Relaxed structures from a DFT study of Ir(acac)3 adsorbed on Si-terminated IrSi(011) (axes b < a < c)

They can include metastable forms and reference structures, such as a clean host or a free molecule. Learned potentials proposed many of the starting structures, and made any amorphous part.

A slab (C15H21Ir49O6Si48), relaxed in rev-vdW-DF2 with the first 48 atoms held:
139
Lattice="13.176 0 0 -5.5698 11.9409 0 0 0 27.5" pbc="T T F"
Si 6.923 2.416 6
Si -0.296 2.818 6
Si 2.237 5.401 6
Si 8.194 5.803 6
Si -2.449 8.386 6
Si 3.507 8.788 6
Si 6.04 11.371 6
Si -1.179 11.774 6
Ir 0.398 0.6 6.788
Ir 4.62 2.107 6.788
Ir 8.888 3.585 6.788
Ir -0.066 5.092 6.788
Ir 4.201 6.571 6.788
Ir 8.423 8.078 6.788
Ir -0.485 9.556 6.788
Ir 3.737 11.063 6.788
Ir 6.696 0.194 7.05
Ir 10.963 1.672 7.05
Ir 2.009 3.179 7.05
Ir 6.277 4.657 7.05
Ir -2.677 6.164 7.05
Ir 1.59 7.643 7.05
Ir 5.812 9.15 7.05
Ir -3.096 10.628 7.05
Si 2.703 0.961 7.837
Si 8.66 1.364 7.837
Si 11.193 3.947 7.837
Si 3.973 4.349 7.837
Si 6.506 6.932 7.837
Si -0.713 7.334 7.837
Si 1.82 9.917 7.837
Si 7.777 10.319 7.837
Si 12.434 0.724 8.916
Si 5.215 1.126 8.916
Si 7.747 3.709 8.916
Si 0.528 4.111 8.916
Si 3.061 6.694 8.916
Si 9.018 7.096 8.916
Si -1.625 9.68 8.916
Si 4.331 10.082 8.916
Ir 10.131 0.415 9.704
Ir 1.222 1.894 9.704
Ir 5.444 3.401 9.704
Ir 9.712 4.879 9.704
Ir 0.758 6.386 9.704
Ir 5.025 7.864 9.704
Ir -3.929 9.371 9.704
Ir 0.339 10.849 9.704
Ir 7.522 1.508 9.913
Ir -1.378 2.977 9.916
Ir 2.831 4.486 9.906
Ir 7.117 5.962 9.907
Ir -1.862 7.457 9.902
Ir 2.428 8.949 9.948
Ir 6.638 10.46 9.909
Ir -2.257 11.932 9.902
Si 3.511 2.27 10.738
Si 4.821 5.629 10.711
Si 7.312 8.242 10.733
Si 0.127 8.617 10.716
Si 2.603 11.255 10.72
Si -4.561 11.615 10.729
Si 9.514 2.648 10.755
Si -1.185 5.261 10.758
Si 0.094 2.149 11.886
Si 6.145 2.47 11.882
Si 8.61 5.112 11.887
Si 1.405 5.501 11.911
Si 3.923 8.099 11.853
Si -3.239 8.443 11.87
Si -0.755 11.082 11.892
Si 5.257 11.469 11.884
Ir -3.078 10.801 12.534
Ir 6.839 0.258 12.614
Ir 10.979 1.848 12.629
Ir 2.152 3.272 12.583
Ir 6.295 4.813 12.566
Ir -2.535 6.245 12.626
Ir 1.65 7.813 12.639
Ir 5.96 9.24 12.583
Ir -1.008 8.826 12.725
Ir 3.308 10.288 12.717
Ir 4.191 1.33 12.8
Ir 8.373 2.868 12.806
Ir -0.498 4.337 12.8
Ir 3.696 5.845 12.76
Ir 8 7.31 12.799
Ir 7.492 11.838 12.805
Si 9.088 0.608 13.429
Si 1.861 1.054 13.404
Si 4.409 3.615 13.389
Si 10.342 4.038 13.446
Si 5.681 7.005 13.359
Si 8.207 9.604 13.353
Si 0.959 9.991 13.522
Si -0.325 6.644 13.583
C 1.677 7.906 14.81
H 1.2 5.858 15.15
H 3.741 8.503 15.139
O 1.172 9.282 15.115
C 0.693 6.837 15.279
H 3.426 6.75 15.283
H 5.938 1.992 15.378
C 3.02 7.751 15.498
H -3.59 8.436 15.758
H 7.502 2.577 16.025
H -4.08 10.13 15.961
C 6.613 1.972 16.247
O -1.392 9.529 16.328
C -3.716 9.238 16.501
O 0.378 11.689 16.54
C 6.959 0.55 16.569
H -0.172 4.683 16.624
C 0.148 6.825 16.632
H 2.907 7.859 16.588
H 5.065 10.241 16.611
H -1.633 5.68 16.734
H 9.031 0.976 16.778
C 8.281 0.189 16.865
Ir 0.489 9.749 17.001
H 6.077 2.419 17.1
C -0.586 5.594 17.078
C -2.394 9.559 17.137
H 8.704 8.947 17.24
C 3.162 10.881 17.324
O 0.231 7.768 17.472
C 4.634 10.658 17.538
O 2.425 9.855 17.571
H 5.162 11.593 17.76
H -0.587 5.524 18.172
H 4.794 9.93 18.344
C -2.348 9.871 18.507
O -0.001 10.191 18.883
H -3.306 9.873 19.026
C -1.226 10.185 19.282
C -1.387 10.558 20.731
H -1.107 11.613 20.87
H -2.416 10.415 21.079
H -0.702 9.957 21.346

A slab (C15H21Ir49O6Si48), relaxed in rev-vdW-DF2 with the first 48 atoms held:
139
Lattice="13.176 0 0 -5.5698 11.9409 0 0 0 27.5" pbc="T T F"
Si 6.923 2.416 6
Si -0.296 2.818 6
Si 2.237 5.401 6
Si 8.194 5.803 6
Si -2.449 8.386 6
Si 3.507 8.788 6
Si 6.04 11.371 6
Si -1.179 11.774 6
Ir 0.398 0.6 6.788
Ir 4.62 2.107 6.788
Ir 8.888 3.585 6.788
Ir -0.066 5.092 6.788
Ir 4.201 6.571 6.788
Ir 8.423 8.078 6.788
Ir -0.485 9.556 6.788
Ir 3.737 11.063 6.788
Ir 6.696 0.194 7.05
Ir 10.963 1.672 7.05
Ir 2.009 3.179 7.05
Ir 6.277 4.657 7.05
Ir -2.677 6.164 7.05
Ir 1.59 7.643 7.05
Ir 5.812 9.15 7.05
Ir -3.096 10.628 7.05
Si 2.703 0.961 7.837
Si 8.66 1.364 7.837
Si 11.193 3.947 7.837
Si 3.973 4.349 7.837
Si 6.506 6.932 7.837
Si -0.713 7.334 7.837
Si 1.82 9.917 7.837
Si 7.777 10.319 7.837
Si 12.434 0.724 8.916
Si 5.215 1.126 8.916
Si 7.747 3.709 8.916
Si 0.528 4.111 8.916
Si 3.061 6.694 8.916
Si 9.018 7.096 8.916
Si -1.625 9.68 8.916
Si 4.331 10.082 8.916
Ir 10.131 0.415 9.704
Ir 1.222 1.894 9.704
Ir 5.444 3.401 9.704
Ir 9.712 4.879 9.704
Ir 0.758 6.386 9.704
Ir 5.025 7.864 9.704
Ir -3.929 9.371 9.704
Ir 0.339 10.849 9.704
Ir 7.529 1.503 9.918
Ir 2.833 4.486 9.896
Ir 7.109 5.954 9.91
Ir -1.856 7.49 9.877
Ir 2.425 8.948 9.913
Ir 6.636 10.457 9.91
Ir -2.257 11.927 9.899
Ir -1.353 3.005 9.978
Si 3.532 2.26 10.714
Si -1.195 5.307 10.672
Si 4.811 5.63 10.731
Si 7.311 8.235 10.72
Si 0.128 8.616 10.736
Si 2.619 11.227 10.747
Si -4.553 11.592 10.713
Si 9.498 2.647 10.762
Si 0.075 2.026 11.862
Si 6.142 2.457 11.888
Si 8.582 5.061 11.899
Si 1.386 5.429 11.898
Si 3.869 8.065 11.878
Si -3.259 8.418 11.861
Si -0.772 11.054 11.883
Si 5.221 11.407 11.889
Ir 2.151 3.205 12.493
Ir -2.536 6.206 12.46
Ir -3.09 10.752 12.53
Ir 6.838 0.246 12.609
Ir 10.93 1.771 12.567
Ir 6.268 4.799 12.578
Ir 1.559 7.755 12.564
Ir 5.934 9.188 12.562
Ir -0.578 4.156 12.698
Ir 4.189 1.299 12.783
Ir 8.371 2.862 12.829
Ir 3.645 5.816 12.784
Ir 7.975 7.259 12.769
Ir -1.028 8.792 12.785
Ir 3.285 10.246 12.791
Ir 7.476 11.767 12.786
Si 9.085 0.593 13.448
Si 1.866 0.986 13.365
Si 4.388 3.584 13.387
Si 5.631 6.982 13.402
Si 8.191 9.535 13.373
Si 0.95 9.944 13.415
Si -0.367 6.546 13.472
Si 10.327 4.058 13.573
C -0.548 4.413 14.868
O -0.223 5.844 15.069
H 0.293 2.477 15.17
H -2.34 10.395 15.247
H 1.492 3.795 15.27
H 3.468 8.736 15.274
C 11.209 4.101 15.362
H 11.126 3.011 15.54
C 0.465 3.503 15.528
H -3.755 9.629 15.966
O -1.499 8.151 16.186
C -2.791 10.109 16.211
H 8.509 5.008 16.268
C 3.407 8.705 16.378
C 10.601 4.763 16.514
H 8.981 3.33 16.57
H 0.336 3.511 16.622
O 1.198 7.953 16.59
H 3.048 9.692 16.704
C 2.434 7.641 16.787
H 4.413 8.521 16.773
H -2.987 11.005 16.812
C 9.194 4.369 16.855
C -1.917 9.125 16.921
Ir -0.321 6.711 16.958
O -2.06 5.66 17.24
C 2.896 6.429 17.321
H 3.977 6.325 17.413
H 2.723 3.31 17.659
O 0.839 5.273 17.769
C 2.124 5.358 17.792
H 8.995 4.533 17.921
C -1.652 9.32 18.288
C 2.804 4.147 18.372
H 3.865 4.329 18.576
H -2.086 10.214 18.731
O -0.342 7.392 18.831
C -0.923 8.496 19.151
H 2.294 3.841 19.296
C -0.766 8.862 20.601
H 0.302 8.981 20.836
H -1.295 9.788 20.849
H -1.147 8.045 21.231

A slab (C15H21Ir49O6Si48), relaxed in rev-vdW-DF2 with the first 48 atoms held:
139
Lattice="13.176 0 0 -5.5698 11.9409 0 0 0 27.5" pbc="T T F"
Si 6.923 2.416 6
Si -0.296 2.818 6
Si 2.237 5.401 6
Si 8.194 5.803 6
Si -2.449 8.386 6
Si 3.507 8.788 6
Si 6.04 11.371 6
Si -1.179 11.774 6
Ir 0.398 0.6 6.788
Ir 4.62 2.107 6.788
Ir 8.888 3.585 6.788
Ir -0.066 5.092 6.788
Ir 4.201 6.571 6.788
Ir 8.423 8.078 6.788
Ir -0.485 9.556 6.788
Ir 3.737 11.063 6.788
Ir 6.696 0.194 7.05
Ir 10.963 1.672 7.05
Ir 2.009 3.179 7.05
Ir 6.277 4.657 7.05
Ir -2.677 6.164 7.05
Ir 1.59 7.643 7.05
Ir 5.812 9.15 7.05
Ir -3.096 10.628 7.05
Si 2.703 0.961 7.837
Si 8.66 1.364 7.837
Si 11.193 3.947 7.837
Si 3.973 4.349 7.837
Si 6.506 6.932 7.837
Si -0.713 7.334 7.837
Si 1.82 9.917 7.837
Si 7.777 10.319 7.837
Si 12.434 0.724 8.916
Si 5.215 1.126 8.916
Si 7.747 3.709 8.916
Si 0.528 4.111 8.916
Si 3.061 6.694 8.916
Si 9.018 7.096 8.916
Si -1.625 9.68 8.916
Si 4.331 10.082 8.916
Ir 10.131 0.415 9.704
Ir 1.222 1.894 9.704
Ir 5.444 3.401 9.704
Ir 9.712 4.879 9.704
Ir 0.758 6.386 9.704
Ir 5.025 7.864 9.704
Ir -3.929 9.371 9.704
Ir 0.339 10.849 9.704
Ir 7.529 1.502 9.918
Ir 2.833 4.486 9.896
Ir 7.109 5.954 9.91
Ir -1.856 7.489 9.877
Ir 2.425 8.948 9.913
Ir 6.636 10.456 9.91
Ir -2.257 11.927 9.9
Ir -1.352 3.005 9.977
Si 3.532 2.26 10.714
Si -1.194 5.307 10.672
Si 4.811 5.63 10.731
Si 7.311 8.235 10.72
Si 0.128 8.616 10.737
Si 2.619 11.227 10.747
Si -4.554 11.592 10.713
Si 9.498 2.647 10.761
Si 0.075 2.026 11.862
Si 6.141 2.456 11.887
Si 8.581 5.061 11.899
Si 1.386 5.429 11.899
Si 3.869 8.065 11.878
Si -3.259 8.418 11.861
Si -0.772 11.053 11.883
Si 5.222 11.406 11.889
Ir 2.15 3.205 12.493
Ir -2.536 6.206 12.459
Ir -3.091 10.752 12.529
Ir 6.838 0.245 12.608
Ir 10.93 1.771 12.567
Ir 6.268 4.798 12.577
Ir 1.559 7.754 12.565
Ir 5.934 9.188 12.563
Ir -0.579 4.156 12.698
Ir 4.188 1.299 12.783
Ir 8.37 2.861 12.827
Ir 3.645 5.815 12.783
Ir 7.976 7.259 12.769
Ir -1.027 8.791 12.786
Ir 3.285 10.246 12.791
Ir 7.476 11.767 12.786
Si 9.085 0.593 13.448
Si 1.865 0.987 13.364
Si 4.387 3.584 13.387
Si 5.631 6.981 13.4
Si 8.192 9.534 13.377
Si 0.952 9.944 13.416
Si -0.366 6.545 13.473
Si 10.326 4.057 13.57
C -0.556 4.414 14.87
O -0.225 5.842 15.071
H 0.279 2.473 15.162
H -2.25 10.428 15.223
H 1.481 3.787 15.276
H 3.473 8.679 15.292
C 11.198 4.108 15.361
C 0.451 3.497 15.528
H 11.112 3.021 15.552
H -3.683 9.731 15.972
H 8.495 5.044 16.22
O -1.463 8.179 16.18
C -2.698 10.174 16.197
C 3.448 8.618 16.395
C 10.581 4.788 16.499
H 8.949 3.367 16.551
H 0.317 3.497 16.621
O 1.223 7.918 16.602
C 9.166 4.408 16.826
C 2.45 7.578 16.808
H 4.459 8.388 16.754
H 3.137 9.607 16.762
H -2.85 11.086 16.788
C -1.855 9.166 16.911
Ir -0.324 6.71 16.96
O -2.083 5.69 17.221
C 2.881 6.36 17.355
H 3.958 6.232 17.457
H 2.636 3.247 17.719
O 0.795 5.249 17.786
C 2.081 5.309 17.826
H 8.953 4.588 17.886
C -1.589 9.357 18.279
C 2.729 4.089 18.424
H 3.791 4.25 18.637
H -1.997 10.266 18.717
O -0.344 7.391 18.833
C -0.891 8.514 19.147
H 2.203 3.804 19.346
C -0.723 8.882 20.596
H 0.346 9.034 20.814
H -1.274 9.793 20.854
H -1.067 8.053 21.231

A slab (C15H21Ir49O6Si48), relaxed in rev-vdW-DF2 with the first 48 atoms held:
139
Lattice="13.176 0 0 -5.5698 11.9409 0 0 0 27.5" pbc="T T F"
Si 6.923 2.416 6
Si -0.296 2.818 6
Si 2.237 5.401 6
Si 8.194 5.803 6
Si -2.449 8.386 6
Si 3.507 8.788 6
Si 6.04 11.371 6
Si -1.179 11.774 6
Ir 0.398 0.6 6.788
Ir 4.62 2.107 6.788
Ir 8.888 3.585 6.788
Ir -0.066 5.092 6.788
Ir 4.201 6.571 6.788
Ir 8.423 8.078 6.788
Ir -0.485 9.556 6.788
Ir 3.737 11.063 6.788
Ir 6.696 0.194 7.05
Ir 10.963 1.672 7.05
Ir 2.009 3.179 7.05
Ir 6.277 4.657 7.05
Ir -2.677 6.164 7.05
Ir 1.59 7.643 7.05
Ir 5.812 9.15 7.05
Ir -3.096 10.628 7.05
Si 2.703 0.961 7.837
Si 8.66 1.364 7.837
Si 11.193 3.947 7.837
Si 3.973 4.349 7.837
Si 6.506 6.932 7.837
Si -0.713 7.334 7.837
Si 1.82 9.917 7.837
Si 7.777 10.319 7.837
Si 12.434 0.724 8.916
Si 5.215 1.126 8.916
Si 7.747 3.709 8.916
Si 0.528 4.111 8.916
Si 3.061 6.694 8.916
Si 9.018 7.096 8.916
Si -1.625 9.68 8.916
Si 4.331 10.082 8.916
Ir 10.131 0.415 9.704
Ir 1.222 1.894 9.704
Ir 5.444 3.401 9.704
Ir 9.712 4.879 9.704
Ir 0.758 6.386 9.704
Ir 5.025 7.864 9.704
Ir -3.929 9.371 9.704
Ir 0.339 10.849 9.704
Ir 7.524 1.504 9.911
Ir -1.373 2.971 9.898
Ir 7.117 5.958 9.903
Ir -1.845 7.462 9.914
Ir 2.426 8.95 9.912
Ir 6.633 10.453 9.893
Ir -2.263 11.928 9.905
Ir 2.834 4.486 9.983
Si 3.496 2.271 10.732
Si 9.507 2.655 10.728
Si 4.843 5.641 10.72
Si 7.33 8.238 10.724
Si 0.122 8.626 10.73
Si 2.622 11.23 10.736
Si -4.549 11.603 10.721
Si -1.148 5.217 10.814
Si 0.145 2.178 11.895
Si 6.16 2.499 11.865
Si 8.618 5.128 11.876
Si 1.424 5.475 11.891
Si 3.899 8.115 11.875
Si -3.253 8.477 11.896
Si -0.788 11.111 11.873
Si 5.237 11.446 11.858
Ir 10.998 1.85 12.538
Ir 5.968 9.228 12.519
Ir 6.843 0.298 12.59
Ir 6.32 4.843 12.581
Ir -2.516 6.262 12.602
Ir 1.594 7.829 12.57
Ir -3.101 10.811 12.586
Ir 7.47 11.826 12.727
Ir 4.173 1.351 12.77
Ir 8.393 2.875 12.806
Ir 2.108 3.307 12.809
Ir 3.688 5.862 12.753
Ir 8.008 7.32 12.787
Ir -1.014 8.876 12.803
Ir 3.311 10.309 12.802
Ir -0.478 4.356 13.069
Si 4.465 3.619 13.333
Si 9.11 0.653 13.414
Si 10.354 4.039 13.41
Si -0.294 6.684 13.409
Si 5.666 7.025 13.383
Si 0.972 10.027 13.402
Si 1.853 1.002 13.511
Si 8.185 9.613 13.518
C 1.695 3.111 14.92
O 1.595 1.626 15.117
C 0.394 3.798 15.208
H 0.579 4.872 15.338
H -2.167 9.139 15.345
H 4.691 10.311 15.345
H 2.968 4.723 15.571
H 3.722 3.1 15.737
C 2.783 3.671 15.834
H 7.752 8.52 15.828
H 5.422 8.733 15.775
C 7.958 9.593 15.76
C 6.775 10.428 15.848
O 6.797 11.702 15.825
C 5.425 9.807 15.994
H -1.568 5.293 16.107
H -3.205 7.906 16.096
C -0.545 3.378 16.195
C -2.818 8.925 16.219
C -3.907 9.949 16.246
H 10.558 3.889 16.449
C -1.626 4.333 16.634
Ir 0.717 0.724 16.74
O -3.574 11.102 16.672
O -0.586 2.265 16.844
H 2.467 3.619 16.886
H 5.117 9.971 17.043
H -2.198 9.008 17.122
H -1.543 4.49 17.721
O 2.141 1.614 17.832
O 7.432 11.771 18.303
C 2.271 1.405 19.093
H 4.377 1.77 19.168
C -5.285 11.86 19.502
H 3.381 3.179 19.553
C 3.467 2.092 19.696
C 1.422 0.633 19.902
H 6.989 10.048 20.202
C 7.079 11.099 20.515
H 6.06 11.514 20.553
H 3.57 1.876 20.765
H 1.678 0.581 20.959
H 7.522 11.143 21.516
